Relaxed structures from a DFT study of interstitial Pt at the coherent twin boundary on (111) in Si (Fd-3m)

They can include metastable forms, forms that only their symmetry keeps from distorting, and reference structures, such as a clean host or a free molecule. Many lattices were held, and may come from another functional. Learned potentials proposed many of the starting structures, and made any amorphous part.

A periodic cell with the fault and a point defect at one site (1 Pt and 288 Si atoms), relaxed in r2SCAN:
289
Lattice="11.54 -6.6626 0 0 13.3252 0 0 0 37.7229" pbc="T T T"
Si 9.662 -3.356 -0.003
Pt 0.927 1.687 1.146
Si 5.756 -3.315 2.34
Si 3.809 0.023 2.327
Si 7.673 0.006 2.34
Si 11.502 0.023 2.33
Si 5.79 3.334 2.35
Si 9.607 3.333 2.34
Si 3.841 6.672 2.34
Si 7.656 6.685 2.33
Si 1.932 9.976 2.349
Si 9.59 -3.315 2.367
Si 1.988 3.432 2.416
Si 11.487 6.557 2.416
Si 7.668 -4.425 3.133
Si 5.74 -1.092 3.119
Si 9.591 -1.095 3.133
Si 3.872 2.241 3.15
Si 7.699 2.217 3.133
Si 11.532 2.235 3.13
Si 9.538 5.545 3.139
Si 1.892 5.627 3.14
Si 5.755 5.555 3.13
Si 3.855 8.883 3.133
Si 1.92 12.184 3.15
Si 11.474 -4.401 3.253
Si 7.696 -4.44 5.489
Si 5.768 -1.108 5.479
Si 9.617 -1.112 5.489
Si 3.867 2.222 5.5
Si 7.701 2.217 5.49
Si 1.92 5.566 5.494
Si 5.772 5.552 5.487
Si 9.605 5.55 5.494
Si 0.003 8.884 5.487
Si 3.855 8.881 5.49
Si 1.934 12.198 5.5
Si 0.024 2.208 5.563
Si 3.858 -2.227 6.282
Si 7.691 -2.218 6.269
Si 1.956 1.093 6.286
Si 5.782 1.106 6.281
Si 9.623 1.108 6.275
Si 0.004 4.448 6.285
Si 3.846 4.447 6.27
Si 7.689 4.435 6.28
Si 11.536 4.442 6.27
Si 1.928 7.782 6.28
Si 5.776 7.771 6.275
Si 9.614 7.769 6.285
Si 3.852 -2.223 8.632
Si 7.692 -2.219 8.624
Si 1.931 1.107 8.636
Si 5.775 1.109 8.632
Si 9.619 1.111 8.628
Si -0.001 4.449 8.635
Si 3.846 4.445 8.624
Si 7.69 4.439 8.631
Si 11.538 4.443 8.624
Si 1.924 7.779 8.631
Si 5.772 7.772 8.628
Si 9.611 7.772 8.635
Si 5.774 -3.333 9.418
Si 9.615 -3.329 9.414
Si 0 0.001 9.413
Si 3.854 -0.003 9.421
Si 7.698 0 9.417
Si 1.924 3.333 9.413
Si 5.767 3.331 9.416
Si 9.616 3.332 9.415
Si 0.003 6.669 9.421
Si 3.847 6.665 9.415
Si 7.691 6.66 9.42
Si 1.923 9.999 9.415
Si 5.772 -3.331 11.79
Si 9.617 -3.33 11.787
Si 0.001 0.001 11.787
Si 3.85 0 11.792
Si 7.696 0 11.79
Si 1.924 3.333 11.787
Si 5.769 3.332 11.788
Si 9.617 3.332 11.788
Si 0.002 6.666 11.792
Si 3.848 6.664 11.788
Si 7.693 6.662 11.792
Si 1.924 9.997 11.788
Si 9.617 -5.551 12.573
Si 3.848 -2.221 12.576
Si 7.694 -2.22 12.576
Si 1.925 1.111 12.573
Si 5.772 1.111 12.576
Si 9.618 1.112 12.577
Si 0.001 4.443 12.573
Si 3.847 4.443 12.574
Si 7.693 4.441 12.575
Si 1.925 7.776 12.575
Si 5.77 7.773 12.577
Si 0 11.106 12.575
Si 9.618 -5.551 14.926
Si 3.848 -2.22 14.927
Si 7.694 -2.219 14.928
Si 1.924 1.112 14.925
Si 5.772 1.112 14.927
Si 9.618 1.112 14.928
Si 0.001 4.443 14.926
Si 3.847 4.443 14.926
Si 7.694 4.442 14.927
Si 1.925 7.775 14.927
Si 5.771 7.774 14.928
Si 0.001 11.106 14.926
Si 7.694 -4.441 15.709
Si 1.924 -1.109 15.708
Si 5.771 -1.109 15.709
Si 9.618 -1.109 15.709
Si 0.001 2.222 15.709
Si 3.847 2.222 15.708
Si 7.694 2.222 15.711
Si 1.924 5.554 15.708
Si 5.771 5.553 15.709
Si 9.617 5.554 15.708
Si 0.001 8.885 15.709
Si 3.848 8.885 15.711
Si 7.694 -4.44 18.063
Si 1.924 -1.109 18.062
Si 5.771 -1.109 18.063
Si 9.618 -1.109 18.063
Si 0.001 2.223 18.062
Si 3.848 2.223 18.062
Si 7.694 2.223 18.064
Si 1.924 5.554 18.062
Si 5.771 5.554 18.063
Si 9.618 5.554 18.062
Si 0.001 8.885 18.063
Si 3.848 8.885 18.064
Si 5.771 -3.33 18.846
Si 9.618 -3.33 18.846
Si 0.001 0.002 18.846
Si 3.847 0.002 18.846
Si 7.694 0.001 18.846
Si 1.924 3.333 18.846
Si 5.771 3.333 18.846
Si 9.618 3.333 18.846
Si 0.001 6.664 18.846
Si 3.847 6.664 18.846
Si 7.694 6.664 18.846
Si 1.924 9.996 18.846
Si 5.771 -3.329 21.199
Si 9.618 -3.33 21.2
Si 0.001 0.002 21.2
Si 3.847 0.002 21.199
Si 7.694 0.002 21.199
Si 1.924 3.333 21.2
Si 5.771 3.333 21.2
Si 9.618 3.333 21.2
Si 0.001 6.664 21.199
Si 3.847 6.664 21.199
Si 7.694 6.664 21.199
Si 1.924 9.996 21.2
Si 9.617 -5.551 21.983
Si 3.847 -2.219 21.982
Si 7.694 -2.219 21.983
Si 1.924 1.112 21.983
Si 5.77 1.112 21.982
Si 9.617 1.112 21.982
Si 0.001 4.443 21.983
Si 3.847 4.443 21.983
Si 7.694 4.444 21.983
Si 1.924 7.775 21.983
Si 5.77 7.775 21.981
Si 0.001 11.106 21.983
Si 9.618 -5.551 24.337
Si 3.848 -2.219 24.336
Si 7.695 -2.219 24.336
Si 1.924 1.112 24.337
Si 5.771 1.112 24.336
Si 9.618 1.112 24.335
Si 0.001 4.443 24.337
Si 3.848 4.443 24.337
Si 7.695 4.444 24.336
Si 1.924 7.774 24.336
Si 5.771 7.775 24.334
Si 0.002 11.106 24.337
Si 7.694 -4.441 25.118
Si 1.924 -1.109 25.12
Si 5.771 -1.109 25.118
Si 9.618 -1.108 25.118
Si 0.001 2.222 25.12
Si 3.848 2.222 25.12
Si 7.695 2.222 25.117
Si 1.925 5.553 25.119
Si 5.771 5.554 25.118
Si 9.618 5.553 25.119
Si 0.001 8.884 25.118
Si 3.848 8.885 25.117
Si 7.693 -4.44 27.469
Si 1.925 -1.109 27.472
Si 5.771 -1.109 27.469
Si 9.618 -1.108 27.469
Si 0.001 2.222 27.472
Si 3.848 2.222 27.472
Si 7.695 2.223 27.468
Si 1.926 5.553 27.47
Si 5.772 5.555 27.47
Si 9.619 5.553 27.471
Si 0.001 8.883 27.47
Si 3.848 8.884 27.468
Si 5.77 -3.329 28.255
Si 9.616 -3.329 28.253
Si 0.001 0.001 28.259
Si 3.849 0 28.258
Si 7.693 0.002 28.255
Si 1.925 3.333 28.259
Si 5.773 3.334 28.253
Si 9.618 3.332 28.257
Si 0.002 6.662 28.257
Si 3.849 6.664 28.257
Si 7.696 6.664 28.257
Si 1.924 9.993 28.254
Si 5.769 -3.33 30.627
Si 9.613 -3.328 30.624
Si 0.003 0 30.632
Si 3.852 -0.001 30.632
Si 7.693 0.003 30.628
Si 1.926 3.332 30.632
Si 5.776 3.335 30.625
Si 9.619 3.33 30.63
Si 0.003 6.659 30.629
Si 3.85 6.664 30.63
Si 7.7 6.665 30.629
Si 1.924 9.99 30.625
Si 7.691 -4.439 31.412
Si 11.536 -4.437 31.41
Si 5.775 -1.111 31.421
Si 9.615 -1.107 31.412
Si 3.856 2.223 31.411
Si 7.695 2.223 31.417
Si 1.929 5.552 31.42
Si 5.777 5.556 31.413
Si 9.621 5.55 31.42
Si 0.002 8.878 31.413
Si 3.847 8.884 31.417
Si 1.928 12.209 31.411
Si 7.685 -4.437 33.763
Si 11.513 -4.425 33.76
Si 5.777 -1.113 33.776
Si 9.61 -1.104 33.763
Si 3.852 2.225 33.76
Si 7.69 2.224 33.77
Si 9.621 5.547 33.774
Si 1.931 5.553 33.774
Si 5.778 5.559 33.764
Si -0.001 8.875 33.764
Si 3.844 8.887 33.77
Si 1.924 12.21 33.76
Si 11.533 -2.204 34.543
Si 1.904 1.123 34.489
Si 3.863 4.444 34.549
Si 9.6 7.773 34.543
Si 0.008 11.091 34.549
Si 3.85 -2.218 34.557
Si 7.7 -2.223 34.566
Si 5.771 1.109 34.557
Si 9.612 1.113 34.555
Si 7.695 4.443 34.558
Si 1.925 7.773 34.558
Si 5.767 7.778 34.555
Si 1.993 1.07 36.8
Si 3.877 -2.235 36.913
Si 7.729 -2.241 36.927
Si 5.798 1.093 36.913
Si 9.612 1.111 36.911
Si 7.713 4.44 36.915
Si 0.01 4.474 36.893
Si 3.935 4.452 36.903
Si 1.936 7.759 36.915
Si 5.768 7.778 36.911
Si 9.594 7.75 36.893
Si 0.036 11.024 36.903
Si 1.987 3.441 37.625
Si 11.478 6.553 37.625
Si 5.796 -3.337 37.705
Si 3.876 -0.016 37.681
Si 7.711 -0.018 37.705
Si 11.535 0.019 37.696
Si 5.814 3.307 37.715
Si 9.625 3.321 37.705
Si 3.861 6.662 37.705
Si 7.676 6.66 37.696
Si 1.967 9.97 37.715

A periodic cell with the fault and a point defect at one site (1 Pt and 288 Si atoms), relaxed in r2SCAN:
289
Lattice="11.54 -6.6626 0 0 13.3252 0 0 0 37.7229" pbc="T T T"
Si 9.567 -3.302 2.287
Si 3.97 -0.071 2.303
Si 7.702 0.004 2.342
Si 11.539 0.003 2.342
Si 9.618 3.327 2.342
Si 5.822 3.361 2.287
Si 1.924 3.474 2.303
Si 11.422 6.594 2.303
Si 3.855 6.668 2.342
Si 7.691 6.666 2.342
Si 1.924 9.936 2.286
Si 5.772 9.991 2.342
Pt 1.927 1.114 2.737
Si 9.619 -1.105 3.12
Si 7.701 2.22 3.12
Si 11.537 2.217 3.12
Si 5.774 5.559 3.12
Si 3.853 8.883 3.12
Si 7.689 8.882 3.12
Si 11.42 -4.37 3.158
Si 5.823 -1.137 3.175
Si 3.971 2.292 3.159
Si 9.571 5.525 3.176
Si 1.928 5.612 3.176
Si 1.927 12.075 3.157
Si 7.693 -4.44 5.481
Si 11.51 -4.424 5.505
Si 5.774 -1.112 5.521
Si 9.615 -1.111 5.48
Si 3.879 2.239 5.505
Si 7.696 2.223 5.481
Si 1.924 5.555 5.521
Si 5.774 5.552 5.481
Si 9.615 5.551 5.521
Si 0.002 8.881 5.48
Si 3.846 8.881 5.48
Si 1.925 12.18 5.504
Si 1.925 1.11 6.227
Si 7.7 -2.224 6.281
Si 11.532 -2.211 6.29
Si 5.784 1.113 6.291
Si 9.618 1.11 6.264
Si 7.689 4.438 6.281
Si 11.538 4.429 6.291
Si 3.857 4.452 6.291
Si 1.925 7.78 6.281
Si 5.771 7.773 6.264
Si 9.605 7.776 6.291
Si 3.852 11.092 6.29
Si 7.697 -2.225 8.633
Si 11.537 -2.216 8.638
Si 1.922 1.109 8.595
Si 5.776 1.108 8.639
Si 9.616 1.109 8.622
Si 3.848 4.447 8.639
Si 7.688 4.438 8.633
Si 11.535 4.436 8.639
Si 1.922 7.777 8.633
Si 5.769 7.772 8.622
Si 9.609 7.77 8.639
Si 3.85 11.099 8.638
Si 9.617 -3.334 9.423
Si 0.003 0.001 9.407
Si 3.843 0.001 9.407
Si 7.698 -0.004 9.419
Si 11.539 0.005 9.419
Si 1.923 3.326 9.407
Si 5.768 3.329 9.423
Si 9.611 3.327 9.42
Si 3.846 6.667 9.42
Si 7.687 6.659 9.42
Si 1.923 9.995 9.423
Si 5.774 9.989 9.42
Si 9.614 -3.333 11.794
Si 0 -0.001 11.783
Si 3.843 -0.001 11.782
Si 7.694 -0.003 11.792
Si 11.537 0.001 11.792
Si 1.921 3.327 11.782
Si 5.768 3.329 11.794
Si 9.612 3.328 11.792
Si 3.845 6.663 11.792
Si 7.689 6.66 11.792
Si 1.921 9.992 11.794
Si 5.77 9.99 11.792
Si 3.845 -2.221 12.574
Si 7.691 -2.223 12.579
Si 1.921 1.108 12.573
Si 5.767 1.107 12.574
Si 9.614 1.108 12.58
Si -0.001 4.44 12.574
Si 3.842 4.44 12.574
Si 7.69 4.439 12.579
Si 11.536 4.441 12.574
Si 1.921 7.772 12.579
Si 5.767 7.771 12.58
Si 9.615 7.769 12.574
Si 7.69 -2.223 14.93
Si 11.538 -2.223 14.926
Si 1.92 1.109 14.926
Si 5.766 1.108 14.926
Si 9.613 1.109 14.931
Si 3.842 4.44 14.926
Si 7.69 4.44 14.93
Si 11.536 4.441 14.927
Si 1.92 7.771 14.93
Si 5.767 7.771 14.931
Si 9.614 7.77 14.927
Si 3.844 11.104 14.926
Si 11.537 -4.444 15.709
Si 5.766 -1.112 15.711
Si 9.614 -1.113 15.711
Si 3.843 2.219 15.709
Si 7.689 2.218 15.711
Si 11.536 2.22 15.711
Si 5.766 5.55 15.711
Si 1.92 5.55 15.711
Si 9.613 5.55 15.712
Si 3.843 8.883 15.711
Si 7.691 8.881 15.711
Si 1.92 12.213 15.709
Si 11.536 -4.443 18.063
Si 5.766 -1.112 18.065
Si 9.613 -1.112 18.064
Si 3.843 2.22 18.063
Si 7.689 2.219 18.064
Si 11.536 2.22 18.064
Si 1.92 5.551 18.065
Si 5.766 5.551 18.064
Si 9.613 5.551 18.065
Si 3.843 8.883 18.064
Si 7.69 8.882 18.064
Si 1.92 12.214 18.063
Si 9.613 -3.333 18.847
Si 3.843 -0.001 18.847
Si 7.69 -0.001 18.848
Si 11.536 -0.001 18.847
Si 1.919 3.33 18.847
Si 5.766 3.33 18.848
Si 9.613 3.33 18.848
Si 3.843 6.662 18.848
Si 7.689 6.661 18.848
Si 11.536 6.661 18.847
Si 1.92 9.993 18.848
Si 5.766 9.993 18.848
Si 9.614 -3.332 21.201
Si 3.843 0 21.201
Si 7.69 0 21.201
Si 11.537 0 21.201
Si 1.92 3.331 21.201
Si 5.767 3.331 21.201
Si 9.613 3.331 21.201
Si 3.844 6.662 21.201
Si 7.69 6.662 21.202
Si 11.537 6.662 21.201
Si 1.92 9.994 21.201
Si 5.767 9.993 21.201
Si 7.69 -2.221 21.984
Si 11.537 -2.221 21.984
Si 1.92 1.11 21.985
Si 5.767 1.11 21.984
Si 9.613 1.11 21.985
Si 3.843 4.441 21.984
Si 7.69 4.441 21.984
Si 11.537 4.441 21.984
Si 1.92 7.773 21.984
Si 5.767 7.773 21.985
Si 9.614 7.773 21.984
Si 3.843 11.104 21.984
Si 9.615 -5.551 24.338
Si 3.845 -2.22 24.338
Si 7.691 -2.22 24.338
Si 11.538 -2.22 24.338
Si 1.922 1.112 24.339
Si 5.768 1.112 24.338
Si 9.615 1.111 24.339
Si 3.845 4.443 24.338
Si 7.692 4.443 24.338
Si 11.538 4.443 24.338
Si 1.922 7.774 24.338
Si 5.768 7.774 24.339
Si 7.692 -4.44 25.121
Si 11.538 -4.441 25.121
Si 1.921 -1.11 25.121
Si 5.768 -1.109 25.12
Si 9.615 -1.11 25.121
Si 3.845 2.222 25.121
Si 7.691 2.222 25.121
Si 11.539 2.222 25.121
Si 1.921 5.553 25.12
Si 5.768 5.552 25.121
Si 9.615 5.553 25.12
Si 3.844 8.885 25.121
Si 7.694 -4.439 27.472
Si 1.924 -1.108 27.473
Si 5.769 -1.108 27.472
Si 9.617 -1.109 27.472
Si 0 2.223 27.473
Si 3.847 2.223 27.473
Si 7.693 2.224 27.472
Si 1.924 5.554 27.472
Si 5.77 5.553 27.472
Si 9.617 5.555 27.472
Si 0.001 8.886 27.472
Si 3.846 8.886 27.472
Si 5.769 -3.329 28.256
Si 9.617 -3.33 28.262
Si 0.001 0.003 28.259
Si 3.846 0.003 28.259
Si 7.693 0.002 28.256
Si 1.923 3.333 28.26
Si 5.769 3.333 28.262
Si 9.617 3.333 28.257
Si 0 6.664 28.256
Si 3.847 6.665 28.257
Si 7.693 6.665 28.257
Si 1.923 9.997 28.262
Si 5.77 -3.328 30.628
Si 9.619 -3.329 30.636
Si 0.003 0.003 30.632
Si 3.847 0.004 30.632
Si 7.694 0.004 30.628
Si 1.925 3.332 30.632
Si 5.771 3.334 30.637
Si 9.62 3.334 30.628
Si 0.001 6.664 30.628
Si 3.849 6.664 30.628
Si 7.696 6.667 30.628
Si 1.925 9.998 30.636
Si 7.692 -4.438 31.416
Si 1.925 -1.105 31.425
Si 5.771 -1.107 31.413
Si 9.616 -1.105 31.416
Si 0.004 2.222 31.425
Si 3.846 2.223 31.425
Si 7.698 2.225 31.416
Si 1.925 5.554 31.413
Si 5.774 5.557 31.416
Si 9.619 5.555 31.413
Si 0.001 8.883 31.416
Si 3.849 8.883 31.416
Si 7.69 -4.437 33.767
Si 1.926 -1.104 33.779
Si 5.771 -1.107 33.763
Si 9.614 -1.104 33.767
Si 0.006 2.221 33.779
Si 3.846 2.222 33.779
Si 7.701 2.226 33.767
Si 1.926 5.553 33.763
Si 5.777 5.559 33.767
Si 9.621 5.555 33.763
Si 0.001 8.88 33.767
Si 3.85 8.88 33.767
Si 9.613 -5.548 34.543
Si 3.851 -2.224 34.543
Si 7.691 -2.216 34.549
Si 11.538 -2.214 34.543
Si 5.779 1.115 34.543
Si 3.854 4.449 34.543
Si 7.7 4.447 34.55
Si 1.926 7.77 34.549
Si 0.001 11.101 34.543
Si 1.926 1.113 34.587
Si 9.619 1.113 34.562
Si 5.772 7.776 34.562
Si 3.858 -2.229 36.893
Si 7.69 -2.216 36.903
Si 11.539 -2.206 36.893
Si 5.786 1.109 36.893
Si 9.619 1.112 36.921
Si 7.702 4.447 36.904
Si 11.534 4.434 36.893
Si 3.853 4.457 36.893
Si 1.926 7.768 36.903
Si 5.773 7.775 36.921
Si 9.606 7.772 36.893
Si 1.926 1.112 36.957
Si 5.776 -3.329 37.705
Si 9.617 -3.328 37.664
Si 3.88 -0.016 37.68
Si 7.697 -0.001 37.705
Si 5.775 3.335 37.664
Si 9.617 3.333 37.705
Si 1.926 3.368 37.679
Si 11.513 6.647 37.679
Si 0.004 6.667 37.705
Si 3.848 6.667 37.705
Si 7.695 6.662 37.705
Si 1.926 9.993 37.664

A periodic cell with the fault and a point defect at one site (1 Pt and 288 Si atoms), relaxed in r2SCAN:
289
Lattice="11.54 -6.6626 0 0 13.3252 0 0 0 37.7229" pbc="T T T"
Pt 3.844 3.246 1.133
Si 9.611 -3.347 2.338
Si 7.691 -0.049 2.328
Si 11.527 0.011 2.348
Si 9.618 3.317 2.339
Si 3.845 6.613 2.325
Si 11.539 6.614 2.327
Si 7.703 6.673 2.348
Si 1.927 9.967 2.337
Si 5.762 9.966 2.338
Si 3.845 -0.039 2.364
Si 1.806 3.333 2.411
Si 5.883 3.334 2.411
Si 11.494 -4.51 3.135
Si 7.69 -4.44 3.131
Si 5.768 -1.147 3.131
Si 9.622 -1.13 3.127
Si 7.736 2.153 3.136
Si 9.609 5.533 3.127
Si 1.893 5.558 3.147
Si 5.797 5.559 3.147
Si 3.845 8.842 3.117
Si 0 8.885 3.131
Si 1.922 12.178 3.13
Si 3.847 2.135 3.255
Si 11.53 -4.457 5.49
Si 7.691 -4.439 5.488
Si 5.767 -1.115 5.487
Si 9.616 -1.114 5.485
Si 7.701 2.206 5.491
Si 9.615 5.549 5.485
Si 1.912 5.564 5.497
Si 5.779 5.564 5.498
Si 0 8.887 5.488
Si 3.845 8.874 5.477
Si 1.924 12.21 5.486
Si 3.846 2.242 5.563
Si 7.693 -2.219 6.273
Si 11.536 -2.23 6.268
Si 1.915 1.104 6.283
Si 5.776 1.104 6.284
Si 9.624 1.105 6.278
Si 7.696 4.433 6.268
Si 11.539 4.443 6.273
Si 3.846 4.473 6.284
Si 1.921 7.78 6.28
Si 5.77 7.78 6.279
Si 9.607 7.768 6.278
Si 3.846 11.095 6.267
Si 7.693 -2.224 8.626
Si 11.537 -2.228 8.622
Si 1.917 1.101 8.633
Si 5.774 1.101 8.634
Si 9.62 1.103 8.629
Si 3.845 4.446 8.634
Si 7.693 4.434 8.622
Si 11.538 4.439 8.626
Si 1.922 7.774 8.63
Si 5.769 7.774 8.63
Si 9.611 7.766 8.629
Si 3.845 11.097 8.622
Si 5.77 -3.332 9.416
Si 9.615 -3.337 9.412
Si 3.846 -0.008 9.412
Si 7.698 -0.006 9.419
Si 1.922 3.326 9.411
Si 5.769 3.327 9.412
Si 9.617 3.326 9.413
Si 0.002 6.655 9.414
Si 3.845 6.665 9.419
Si 7.689 6.655 9.414
Si 11.534 6.657 9.419
Si 1.921 9.993 9.416
Si 9.615 -3.335 11.786
Si 3.845 -0.005 11.785
Si 7.694 -0.004 11.79
Si 1.921 3.328 11.784
Si 5.769 3.328 11.785
Si 9.616 3.328 11.786
Si 0 6.658 11.786
Si 3.845 6.662 11.79
Si 7.691 6.658 11.786
Si 11.537 6.659 11.79
Si 1.922 9.992 11.788
Si 5.769 9.992 11.788
Si 7.692 -2.225 12.575
Si 11.538 -2.225 12.572
Si 1.922 1.107 12.571
Si 5.768 1.107 12.572
Si 9.617 1.107 12.574
Si 3.845 4.439 12.571
Si 7.692 4.437 12.573
Si 11.538 4.438 12.575
Si 1.921 7.771 12.574
Si 5.769 7.771 12.574
Si 9.613 7.77 12.574
Si 3.845 11.101 12.574
Si 7.692 -2.224 14.926
Si 11.538 -2.224 14.924
Si 1.922 1.108 14.923
Si 5.768 1.108 14.924
Si 9.615 1.108 14.925
Si 3.845 4.439 14.923
Si 7.691 4.439 14.924
Si 11.538 4.439 14.926
Si 1.921 7.771 14.925
Si 5.769 7.771 14.925
Si 9.614 7.771 14.925
Si 3.845 11.102 14.926
Si 11.538 -4.445 15.706
Si 5.768 -1.113 15.707
Si 9.615 -1.113 15.707
Si 3.845 2.218 15.707
Si 7.691 2.218 15.707
Si 11.538 2.218 15.709
Si 1.921 5.549 15.706
Si 5.768 5.549 15.706
Si 9.614 5.549 15.707
Si 3.845 8.881 15.707
Si 7.691 8.881 15.709
Si 1.921 12.213 15.707
Si 11.539 -4.444 18.06
Si 5.768 -1.113 18.061
Si 9.615 -1.113 18.061
Si 3.845 2.218 18.06
Si 7.692 2.218 18.06
Si 11.538 2.218 18.062
Si 1.922 5.549 18.06
Si 5.768 5.549 18.06
Si 9.615 5.55 18.061
Si 3.845 8.881 18.061
Si 7.692 8.881 18.062
Si 1.922 12.212 18.061
Si 9.615 -3.334 18.844
Si 3.845 -0.002 18.844
Si 7.691 -0.003 18.844
Si 11.538 -0.003 18.844
Si 1.922 3.329 18.843
Si 5.768 3.329 18.844
Si 9.614 3.329 18.844
Si 3.845 6.66 18.843
Si 7.691 6.66 18.844
Si 11.538 6.66 18.843
Si 1.922 9.991 18.843
Si 5.768 9.991 18.844
Si 9.616 -3.334 21.197
Si 3.846 -0.002 21.197
Si 7.692 -0.003 21.197
Si 1.923 3.329 21.197
Si 5.769 3.329 21.197
Si 9.615 3.329 21.197
Si -0.001 6.66 21.197
Si 3.846 6.66 21.197
Si 7.693 6.66 21.197
Si 1.923 9.991 21.197
Si 5.769 9.991 21.197
Si -0.001 13.323 21.197
Si 7.692 -2.224 21.979
Si 1.922 1.108 21.98
Si 5.769 1.108 21.981
Si 9.615 1.108 21.98
Si -0.001 4.439 21.981
Si 3.846 4.439 21.981
Si 7.692 4.439 21.981
Si 1.922 7.77 21.98
Si 5.769 7.77 21.98
Si 9.616 7.77 21.98
Si -0.001 11.102 21.979
Si 3.846 11.102 21.98
Si 7.693 -2.223 24.332
Si 1.923 1.108 24.334
Si 5.769 1.108 24.334
Si 9.616 1.108 24.333
Si 0 4.44 24.334
Si 3.846 4.439 24.334
Si 7.693 4.44 24.334
Si 1.923 7.771 24.333
Si 5.769 7.771 24.333
Si 9.617 7.771 24.333
Si -0.001 11.102 24.332
Si 3.846 11.102 24.333
Si 5.77 -1.113 25.115
Si 9.615 -1.113 25.115
Si -0.001 2.219 25.116
Si 3.846 2.219 25.117
Si 7.693 2.219 25.116
Si 1.923 5.55 25.117
Si 5.769 5.55 25.117
Si 9.617 5.55 25.116
Si -0.001 8.881 25.115
Si 3.846 8.881 25.115
Si 7.693 8.881 25.114
Si 1.922 12.212 25.115
Si 7.693 -4.443 27.465
Si 5.77 -1.113 27.466
Si 9.614 -1.112 27.467
Si 0 2.221 27.468
Si 3.846 2.219 27.469
Si 7.692 2.221 27.468
Si 11.538 2.22 27.466
Si 1.923 5.551 27.469
Si 5.769 5.551 27.469
Si 9.618 5.551 27.467
Si 3.846 8.882 27.466
Si 1.922 12.212 27.466
Si 9.615 -3.332 28.254
Si 0 0 28.254
Si 3.846 -0.004 28.25
Si 7.691 0 28.254
Si 11.537 -0.001 28.25
Si 1.923 3.33 28.256
Si 5.769 3.33 28.256
Si 9.616 3.33 28.255
Si 3.846 6.662 28.255
Si 7.694 6.662 28.251
Si 1.922 9.991 28.252
Si 5.769 9.991 28.252
Si 9.614 -3.332 30.627
Si 0.002 0.002 30.626
Si 3.845 -0.008 30.621
Si 7.689 0.002 30.626
Si 11.534 0 30.622
Si 1.922 3.331 30.629
Si 5.769 3.331 30.63
Si 9.617 3.331 30.627
Si 3.845 6.664 30.629
Si 7.696 6.662 30.622
Si 1.921 9.988 30.624
Si 5.769 9.989 30.624
Si 11.538 -4.44 31.417
Si 5.769 -1.117 31.409
Si 9.61 -1.109 31.41
Si 3.845 2.212 31.407
Si 7.693 2.223 31.417
Si 11.538 2.218 31.414
Si 1.917 5.556 31.408
Si 5.773 5.556 31.409
Si 9.62 5.553 31.41
Si 3.846 8.885 31.419
Si 7.693 8.881 31.414
Si 1.922 12.208 31.409
Si 11.534 -4.44 33.771
Si 5.769 -1.125 33.759
Si 9.605 -1.111 33.761
Si 3.844 2.186 33.757
Si 7.695 2.222 33.771
Si 11.539 2.212 33.767
Si 5.772 5.55 33.759
Si 1.917 5.55 33.758
Si 9.624 5.551 33.761
Si 3.845 8.885 33.774
Si 7.69 8.875 33.767
Si 1.92 12.2 33.759
Si 11.529 -2.212 34.546
Si 1.911 1.091 34.539
Si 5.778 1.091 34.539
Si 3.845 4.413 34.49
Si 7.7 4.45 34.546
Si 3.845 -2.219 34.563
Si 7.69 -2.231 34.552
Si 9.615 1.107 34.555
Si 1.924 7.77 34.555
Si 5.766 7.769 34.555
Si 9.615 7.77 34.555
Si -0.001 11.094 34.552
Si 3.845 4.515 36.803
Si 9.621 -5.54 36.912
Si 3.845 -2.187 36.923
Si 7.688 -2.232 36.909
Si 11.484 -2.154 36.9
Si 1.889 1.095 36.889
Si 5.802 1.095 36.888
Si 9.608 1.122 36.912
Si 7.746 4.509 36.9
Si 1.924 7.8 36.911
Si 5.766 7.8 36.911
Si 0 11.094 36.909
Si 1.794 3.327 37.619
Si 5.896 3.326 37.62
Si 5.76 -3.313 37.704
Si 9.609 -3.324 37.703
Si 3.845 0.044 37.716
Si 7.705 -0.02 37.694
Si 11.539 0.044 37.713
Si 9.62 3.338 37.704
Si 11.525 6.643 37.693
Si 3.845 6.69 37.681
Si 7.691 6.707 37.714
Si 1.929 10.012 37.703
